Relaxed structures: CaMg26Sc18Ru9

A second Ca atom was put on Mg sites at different distances from the first, in Ca-doped Mg3Sc2Ru. All runs used one cell of 54 atoms, in which the atoms and the lattice relaxed.

CaMg26Sc18Ru9 (P4/mmm), relaxed in r2SCAN:
{"group": "P4/mmm", "cell": {"a": 9.674, "c": 12.32}, "sites": [["Ca", "1a", 0, 0, 0], ["Mg", "2h", 0.5, 0.5, 0.1759], ["Mg", "4j", 0.3305, 0.3305, 0], ["Mg", "4l", 0, 0.3406, 0], ["Mg", "8r", 0.1706, 0.1706, 0.1833], ["Mg", "8t", 0.1684, 0.5, 0.1793], ["Ru", "1d", 0.5, 0.5, 0.5], ["Ru", "4k", 0.1668, 0.1668, 0.5], ["Ru", "4o", 0.1666, 0.5, 0.5], ["Sc", "2g", 0, 0, 0.3749], ["Sc", "8r", 0.3339, 0.3339, 0.376], ["Sc", "8s", 0, 0.3339, 0.3761]]}

CaMg26Sc18Ru9 (P4/mmm), relaxed in PBEsol:
{"group": "P4/mmm", "cell": {"a": 9.571, "c": 12.339}, "sites": [["Ca", "1a", 0, 0, 0], ["Mg", "2h", 0.5, 0.5, 0.1787], ["Mg", "4j", 0.3304, 0.3304, 0], ["Mg", "4l", 0, 0.3404, 0], ["Mg", "8r", 0.1699, 0.1699, 0.1848], ["Mg", "8t", 0.1684, 0.5, 0.1814], ["Ru", "1d", 0.5, 0.5, 0.5], ["Ru", "4k", 0.1667, 0.1667, 0.5], ["Ru", "4o", 0.1666, 0.5, 0.5], ["Sc", "2g", 0, 0, 0.3756], ["Sc", "8r", 0.3339, 0.3339, 0.3765], ["Sc", "8s", 0, 0.3338, 0.3767]]}

CaMg26Sc18Ru9 (P4/mmm), relaxed in r2SCAN+D3(BJ)-ATM:
{"group": "P4/mmm", "cell": {"a": 9.66, "c": 12.129}, "sites": [["Ca", "1a", 0, 0, 0], ["Mg", "2h", 0.5, 0.5, 0.1746], ["Mg", "4j", 0.3309, 0.3309, 0], ["Mg", "4l", 0, 0.3402, 0], ["Mg", "8r", 0.1708, 0.1708, 0.1824], ["Mg", "8t", 0.1684, 0.5, 0.1782], ["Ru", "1d", 0.5, 0.5, 0.5], ["Ru", "4k", 0.1668, 0.1668, 0.5], ["Ru", "4o", 0.1667, 0.5, 0.5], ["Sc", "2g", 0, 0, 0.3733], ["Sc", "8r", 0.334, 0.334, 0.3745], ["Sc", "8s", 0, 0.3339, 0.3745]]}

Ca2Mg25Sc18Ru9 (Cm), close pair, relaxed in r2SCAN:
{"group": "Cm", "cell": {"a": 13.693, "b": 13.683, "c": 12.478, "beta": 90.07}, "sites": [["Ca", "2a", 0.1711, 0, 0.1815], ["Ca", "2a", 0.4955, 0.5, 0.9941], ["Mg", "2a", 0.0019, 0.5, 0.8209], ["Mg", "2a", 0.1695, 0.5, 0.0009], ["Mg", "2a", 0.1706, 0, 0.8183], ["Mg", "2a", 0.3277, 0.5, 0.8138], ["Mg", "2a", 0.3308, 0.5, 0.1844], ["Mg", "2a", 0.336, 0, 0.9924], ["Mg", "2a", 0.4979, 0, 0.177], ["Mg", "4b", 0.0014, 0.3311, 0.9969], ["Mg", "4b", 0.1656, 0.3351, 0.818], ["Mg", "4b", 0.1659, 0.3316, 0.1801], ["Mg", "4b", 0.1698, 0.1726, 0.9927], ["Mg", "4b", 0.3282, 0.3301, 0.9965], ["Mg", "4b", 0.3354, 0.1666, 0.8182], ["Mg", "4b", 0.3387, 0.1704, 0.1775], ["Mg", "4b", 0.4969, 0.3273, 0.1818], ["Mg", "4b", 0.4992, 0.3286, 0.8145], ["Ru", "2a", 0.0001, 0.5, 0.5013], ["Ru", "2a", 0.1666, 0, 0.5006], ["Ru", "2a", 0.3329, 0.5, 0.5017], ["Ru", "4b", 0.1666, 0.3335, 0.5017], ["Ru", "4b", 0.3335, 0.1669, 0.5034], ["Ru", "4b", 0.4995, 0.333, 0.5032], ["Sc", "2a", 0.0002, 0, 0.6267], ["Sc", "2a", 0.166, 0.5, 0.623], ["Sc", "2a", 0.1661, 0.5, 0.3764], ["Sc", "2a", 0.3337, 0, 0.6258], ["Sc", "2a", 0.3359, 0, 0.3824], ["Sc", "2a", 0.4977, 0.5, 0.381], ["Sc", "4b", 0.0001, 0.334, 0.624], ["Sc", "4b", 0.1666, 0.1691, 0.3826], ["Sc", "4b", 0.1668, 0.1666, 0.6258], ["Sc", "4b", 0.333, 0.3328, 0.3791], ["Sc", "4b", 0.3331, 0.3331, 0.6243], ["Sc", "4b", 0.4996, 0.1663, 0.3785]]}

Ca2Mg25Sc18Ru9 (Cm), close pair, relaxed in PBEsol:
{"group": "Cm", "cell": {"a": 13.556, "b": 13.541, "c": 12.467, "beta": 90.05}, "sites": [["Ca", "2a", 0.1711, 0, 0.1824], ["Ca", "2a", 0.4955, 0.5, 0.9944], ["Mg", "2a", 0.0016, 0.5, 0.8188], ["Mg", "2a", 0.1695, 0.5, 0.001], ["Mg", "2a", 0.1697, 0, 0.8166], ["Mg", "2a", 0.3287, 0.5, 0.8126], ["Mg", "2a", 0.3312, 0.5, 0.1858], ["Mg", "2a", 0.3354, 0, 0.9929], ["Mg", "2a", 0.498, 0, 0.1797], ["Mg", "4b", 0.0013, 0.3308, 0.9974], ["Mg", "4b", 0.1657, 0.3346, 0.8165], ["Mg", "4b", 0.1657, 0.3318, 0.1822], ["Mg", "4b", 0.1697, 0.1717, 0.9936], ["Mg", "4b", 0.3282, 0.3301, 0.9969], ["Mg", "4b", 0.3351, 0.1666, 0.8163], ["Mg", "4b", 0.3385, 0.1702, 0.1799], ["Mg", "4b", 0.4972, 0.3284, 0.1835], ["Mg", "4b", 0.4992, 0.3295, 0.8131], ["Ru", "2a", 0.0002, 0.5, 0.5012], ["Ru", "2a", 0.1666, 0, 0.5006], ["Ru", "2a", 0.333, 0.5, 0.5014], ["Ru", "4b", 0.1666, 0.3335, 0.5014], ["Ru", "4b", 0.3336, 0.1669, 0.5031], ["Ru", "4b", 0.4996, 0.333, 0.5029], ["Sc", "2a", 0.0002, 0, 0.6258], ["Sc", "2a", 0.1661, 0.5, 0.6229], ["Sc", "2a", 0.1661, 0.5, 0.3768], ["Sc", "2a", 0.3336, 0, 0.6252], ["Sc", "2a", 0.3357, 0, 0.3822], ["Sc", "2a", 0.498, 0.5, 0.3809], ["Sc", "4b", 0.0002, 0.334, 0.6236], ["Sc", "4b", 0.1667, 0.1688, 0.3824], ["Sc", "4b", 0.1668, 0.1665, 0.625], ["Sc", "4b", 0.333, 0.3332, 0.6237], ["Sc", "4b", 0.333, 0.3329, 0.3792], ["Sc", "4b", 0.4997, 0.1664, 0.3787]]}

Ca2Mg25Sc18Ru9 (Cm), close pair, relaxed in r2SCAN+D3(BJ)-ATM:
{"group": "Cm", "cell": {"a": 13.649, "b": 13.644, "c": 12.339, "beta": 90.07}, "sites": [["Ca", "2a", 0.171, 0, 0.1811], ["Ca", "2a", 0.4957, 0.5, 0.9942], ["Mg", "2a", 0.002, 0.5, 0.8216], ["Mg", "2a", 0.1693, 0.5, 0.001], ["Mg", "2a", 0.1708, 0, 0.8189], ["Mg", "2a", 0.3276, 0.5, 0.8144], ["Mg", "2a", 0.3308, 0.5, 0.1838], ["Mg", "2a", 0.3362, 0, 0.9925], ["Mg", "2a", 0.4979, 0, 0.1763], ["Mg", "4b", 0.0015, 0.3314, 0.997], ["Mg", "4b", 0.1656, 0.3354, 0.8186], ["Mg", "4b", 0.1659, 0.3317, 0.1795], ["Mg", "4b", 0.1697, 0.1727, 0.9926], ["Mg", "4b", 0.3284, 0.3303, 0.9965], ["Mg", "4b", 0.3355, 0.1666, 0.8189], ["Mg", "4b", 0.3384, 0.1702, 0.1768], ["Mg", "4b", 0.497, 0.3272, 0.1813], ["Mg", "4b", 0.4993, 0.3285, 0.8152], ["Ru", "2a", 0.0001, 0.5, 0.5013], ["Ru", "2a", 0.1667, 0, 0.5005], ["Ru", "2a", 0.3329, 0.5, 0.5016], ["Ru", "4b", 0.1666, 0.3336, 0.5016], ["Ru", "4b", 0.3335, 0.1669, 0.5034], ["Ru", "4b", 0.4995, 0.3329, 0.5032], ["Sc", "2a", 0.0002, 0, 0.6278], ["Sc", "2a", 0.166, 0.5, 0.624], ["Sc", "2a", 0.1661, 0.5, 0.3752], ["Sc", "2a", 0.3337, 0, 0.6269], ["Sc", "2a", 0.3358, 0, 0.3813], ["Sc", "2a", 0.4976, 0.5, 0.3799], ["Sc", "4b", 0.0001, 0.334, 0.6251], ["Sc", "4b", 0.1666, 0.1692, 0.3814], ["Sc", "4b", 0.1668, 0.1667, 0.627], ["Sc", "4b", 0.333, 0.3327, 0.3778], ["Sc", "4b", 0.3331, 0.3331, 0.6255], ["Sc", "4b", 0.4996, 0.1662, 0.3773]]}

Ca2Mg25Sc18Ru9 (Cmmm), middle pair, relaxed in r2SCAN:
{"group": "Cmmm", "cell": {"a": 13.686, "b": 13.69, "c": 12.482}, "sites": [["Ca", "4i", 0, 0.3332, 0], ["Mg", "2a", 0, 0, 0], ["Mg", "4g", 0.1725, 0.5, 0], ["Mg", "4l", 0, 0.5, 0.1881], ["Mg", "8n", 0, 0.1624, 0.1833], ["Mg", "8o", 0.1658, 0, 0.1821], ["Mg", "8p", 0.1733, 0.1629, 0], ["Mg", "16r", 0.1692, 0.3327, 0.1856], ["Ru", "2c", 0, 0.5, 0.5], ["Ru", "4h", 0.1668, 0, 0.5], ["Ru", "4j", 0, 0.1666, 0.5], ["Ru", "8q", 0.1667, 0.3333, 0.5], ["Sc", "4k", 0, 0, 0.3778], ["Sc", "8n", 0, 0.3328, 0.3766], ["Sc", "8o", 0.167, 0.5, 0.378], ["Sc", "16r", 0.1665, 0.1664, 0.3779]]}

Ca2Mg25Sc18Ru9 (Cmmm), middle pair, relaxed in PBEsol:
{"group": "Cmmm", "cell": {"a": 13.554, "b": 13.557, "c": 12.445}, "sites": [["Ca", "4g", 0.167, 0, 0], ["Mg", "2b", 0, 0.5, 0], ["Mg", "4i", 0, 0.1718, 0], ["Mg", "4k", 0, 0, 0.1884], ["Mg", "8n", 0, 0.334, 0.1835], ["Mg", "8o", 0.1631, 0.5, 0.1847], ["Mg", "8p", 0.1629, 0.3269, 0], ["Mg", "16r", 0.1674, 0.1686, 0.1866], ["Ru", "2d", 0, 0, 0.5], ["Ru", "4h", 0.1666, 0.5, 0.5], ["Ru", "4j", 0, 0.3332, 0.5], ["Ru", "8q", 0.1667, 0.1666, 0.5], ["Sc", "4l", 0, 0.5, 0.3779], ["Sc", "8n", 0, 0.1669, 0.3781], ["Sc", "8o", 0.1672, 0, 0.3767], ["Sc", "16r", 0.1664, 0.3335, 0.378]]}

Ca2Mg25Sc18Ru9 (Cmmm), middle pair, relaxed in r2SCAN+D3(BJ)-ATM:
{"group": "Cmmm", "cell": {"a": 13.635, "b": 13.648, "c": 12.358}, "sites": [["Ca", "4i", 0, 0.3333, 0], ["Mg", "2a", 0, 0, 0], ["Mg", "4g", 0.1724, 0.5, 0], ["Mg", "4l", 0, 0.5, 0.1876], ["Mg", "8n", 0, 0.1624, 0.1827], ["Mg", "8o", 0.1657, 0, 0.1816], ["Mg", "8p", 0.1731, 0.163, 0], ["Mg", "16r", 0.1693, 0.3327, 0.1852], ["Ru", "2c", 0, 0.5, 0.5], ["Ru", "4h", 0.1668, 0, 0.5], ["Ru", "4j", 0, 0.1666, 0.5], ["Ru", "8q", 0.1667, 0.3333, 0.5], ["Sc", "4k", 0, 0, 0.3768], ["Sc", "8n", 0, 0.3328, 0.3755], ["Sc", "8o", 0.1671, 0.5, 0.3769], ["Sc", "16r", 0.1664, 0.1664, 0.3769]]}

Ca2Mg25Sc18Ru9 (Pm), far pair, relaxed in r2SCAN:
{"group": "Pm", "cell": {"a": 9.675, "b": 9.683, "c": 12.476, "beta": 90.02}, "sites": [["Ca", "1a", 0.9996, 0, 0.9988], ["Ca", "1b", 0.8353, 0.5, 0.1768], ["Mg", "1a", 0.3401, 0, 0.0009], ["Mg", "1a", 0.6571, 0, 0.997], ["Mg", "1b", 0.1722, 0.5, 0.817], ["Mg", "1b", 0.1773, 0.5, 0.177], ["Mg", "1b", 0.4938, 0.5, 0.1742], ["Mg", "1b", 0.499, 0.5, 0.8216], ["Mg", "1b", 0.8308, 0.5, 0.8221], ["Mg", "2c", 0.0058, 0.3378, 0.99], ["Mg", "2c", 0.1682, 0.1732, 0.1835], ["Mg", "2c", 0.1713, 0.1683, 0.8146], ["Mg", "2c", 0.3316, 0.3284, 0.9964], ["Mg", "2c", 0.4985, 0.1666, 0.8177], ["Mg", "2c", 0.5008, 0.1703, 0.1803], ["Mg", "2c", 0.6653, 0.3256, 0.9935], ["Mg", "2c", 0.8275, 0.1616, 0.1837], ["Mg", "2c", 0.8291, 0.168, 0.8145], ["Ru", "1b", 0.1675, 0.5, 0.5036], ["Ru", "1b", 0.4996, 0.5, 0.5026], ["Ru", "1b", 0.8335, 0.5, 0.5005], ["Ru", "2c", 0.1668, 0.1665, 0.5021], ["Ru", "2c", 0.4995, 0.1665, 0.5017], ["Ru", "2c", 0.8332, 0.1661, 0.5033], ["Sc", "1a", 0.333, 0, 0.377], ["Sc", "1a", 0.3335, 0, 0.6235], ["Sc", "1a", 0.6652, 0, 0.3796], ["Sc", "1a", 0.6657, 0, 0.6241], ["Sc", "1a", 0.9994, 0, 0.378], ["Sc", "1a", 0.9998, 0, 0.6255], ["Sc", "2c", 0.0026, 0.3317, 0.3827], ["Sc", "2c", 0.3339, 0.3341, 0.3788], ["Sc", "2c", 0.3344, 0.3338, 0.6242], ["Sc", "2c", 0.6645, 0.3317, 0.3816], ["Sc", "2c", 0.6664, 0.3345, 0.6254], ["Sc", "2c", 0.9996, 0.3342, 0.626]]}

Ca2Mg25Sc18Ru9 (Pm), far pair, relaxed in PBEsol:
{"group": "Pm", "cell": {"a": 9.58, "b": 9.582, "c": 12.461, "beta": 90.01}, "sites": [["Ca", "1a", 0.9985, 0, 0.9989], ["Ca", "1b", 0.8357, 0.5, 0.178], ["Mg", "1a", 0.339, 0, 0.001], ["Mg", "1a", 0.657, 0, 0.9975], ["Mg", "1b", 0.1716, 0.5, 0.8153], ["Mg", "1b", 0.1768, 0.5, 0.1796], ["Mg", "1b", 0.4948, 0.5, 0.1772], ["Mg", "1b", 0.4992, 0.5, 0.8193], ["Mg", "1b", 0.8313, 0.5, 0.8199], ["Mg", "2c", 0.0051, 0.3378, 0.9912], ["Mg", "2c", 0.1675, 0.1721, 0.1849], ["Mg", "2c", 0.1701, 0.1681, 0.8136], ["Mg", "2c", 0.3317, 0.3288, 0.9971], ["Mg", "2c", 0.4987, 0.167, 0.8162], ["Mg", "2c", 0.5007, 0.17, 0.1822], ["Mg", "2c", 0.6664, 0.3262, 0.9941], ["Mg", "2c", 0.8285, 0.162, 0.1851], ["Mg", "2c", 0.8298, 0.1677, 0.8131], ["Ru", "1b", 0.1675, 0.5, 0.5032], ["Ru", "1b", 0.4996, 0.5, 0.5023], ["Ru", "1b", 0.8336, 0.5, 0.5004], ["Ru", "2c", 0.1668, 0.1664, 0.5018], ["Ru", "2c", 0.4995, 0.1665, 0.5014], ["Ru", "2c", 0.8332, 0.1661, 0.503], ["Sc", "1a", 0.333, 0, 0.3774], ["Sc", "1a", 0.3334, 0, 0.6233], ["Sc", "1a", 0.6654, 0, 0.3796], ["Sc", "1a", 0.6655, 0, 0.6236], ["Sc", "1a", 0.9995, 0, 0.3782], ["Sc", "1a", 0.9999, 0, 0.6249], ["Sc", "2c", 0.0023, 0.3319, 0.3824], ["Sc", "2c", 0.3339, 0.3339, 0.3788], ["Sc", "2c", 0.3342, 0.3336, 0.6237], ["Sc", "2c", 0.6649, 0.3319, 0.3814], ["Sc", "2c", 0.6665, 0.3344, 0.6248], ["Sc", "2c", 0.9996, 0.3342, 0.6252]]}

Ca2Mg25Sc18Ru9 (Pm), far pair, relaxed in r2SCAN+D3(BJ)-ATM:
{"group": "Pm", "cell": {"a": 9.644, "b": 9.654, "c": 12.341, "beta": 90.01}, "sites": [["Ca", "1a", 0.9997, 0, 0.9988], ["Ca", "1b", 0.8351, 0.5, 0.1765], ["Mg", "1a", 0.3399, 0, 0.0009], ["Mg", "1a", 0.6573, 0, 0.997], ["Mg", "1b", 0.1721, 0.5, 0.8176], ["Mg", "1b", 0.1769, 0.5, 0.1765], ["Mg", "1b", 0.4938, 0.5, 0.1733], ["Mg", "1b", 0.499, 0.5, 0.8225], ["Mg", "1b", 0.8307, 0.5, 0.8228], ["Mg", "2c", 0.0058, 0.3375, 0.99], ["Mg", "2c", 0.1684, 0.1732, 0.183], ["Mg", "2c", 0.1716, 0.1683, 0.8151], ["Mg", "2c", 0.3316, 0.3285, 0.9963], ["Mg", "2c", 0.4984, 0.1665, 0.8183], ["Mg", "2c", 0.5009, 0.1703, 0.1797], ["Mg", "2c", 0.6649, 0.3257, 0.9935], ["Mg", "2c", 0.8276, 0.162, 0.1831], ["Mg", "2c", 0.8289, 0.1681, 0.8151], ["Ru", "1b", 0.1675, 0.5, 0.5037], ["Ru", "1b", 0.4995, 0.5, 0.5026], ["Ru", "1b", 0.8335, 0.5, 0.5004], ["Ru", "2c", 0.1668, 0.1665, 0.5021], ["Ru", "2c", 0.4995, 0.1665, 0.5016], ["Ru", "2c", 0.8332, 0.1661, 0.5033], ["Sc", "1a", 0.3331, 0, 0.3757], ["Sc", "1a", 0.3336, 0, 0.6245], ["Sc", "1a", 0.6653, 0, 0.3783], ["Sc", "1a", 0.6657, 0, 0.6252], ["Sc", "1a", 0.9994, 0, 0.3768], ["Sc", "1a", 0.9998, 0, 0.6266], ["Sc", "2c", 0.0026, 0.3317, 0.3816], ["Sc", "2c", 0.334, 0.3341, 0.3777], ["Sc", "2c", 0.3344, 0.3338, 0.6253], ["Sc", "2c", 0.6644, 0.3317, 0.3806], ["Sc", "2c", 0.6663, 0.3345, 0.6265], ["Sc", "2c", 0.9996, 0.3342, 0.6272]]}

Mg3Sc2Ru (P4/mmm), relaxed in r2SCAN+D3(BJ)-ATM:
{"group": "P4/mmm", "cell": {"a": 3.239, "c": 11.741}, "sites": [["Mg", "1a", 0, 0, 0], ["Mg", "2h", 0.5, 0.5, 0.1737], ["Ru", "1d", 0.5, 0.5, 0.5], ["Sc", "2g", 0, 0, 0.3709]]}
